Relaxed crystal structures

Li6NpO6 (R-3m), relaxed in r2SCAN:
{"group": "R-3m", "cell": {"a": 8.316, "c": 7.352}, "sites": [["Li", "18f", 0.354, 0, 0], ["Np", "3a", 0, 0, 0], ["O", "18h", 0.1232, 0.8768, 0.1464]]}

Li3AlTeO6 (C2), relaxed in r2SCAN:
{"group": "C2", "cell": {"a": 5.052, "b": 8.684, "c": 5.095, "beta": 109.91}, "sites": [["Te", "2a", 0, 0.167, 0], ["Al", "2a", 0, 0.8305, 0], ["Li", "2b", 0, -0.0105, 0.5], ["Li", "2b", 0, 0.347, 0.5], ["Li", "2b", 0, 0.6509, 0.5], ["O", "4c", 0.2004, -0.0019, 0.232], ["O", "4c", 0.2701, 0.3102, 0.2313], ["O", "4c", 0.2674, 0.6883, 0.2278]]}
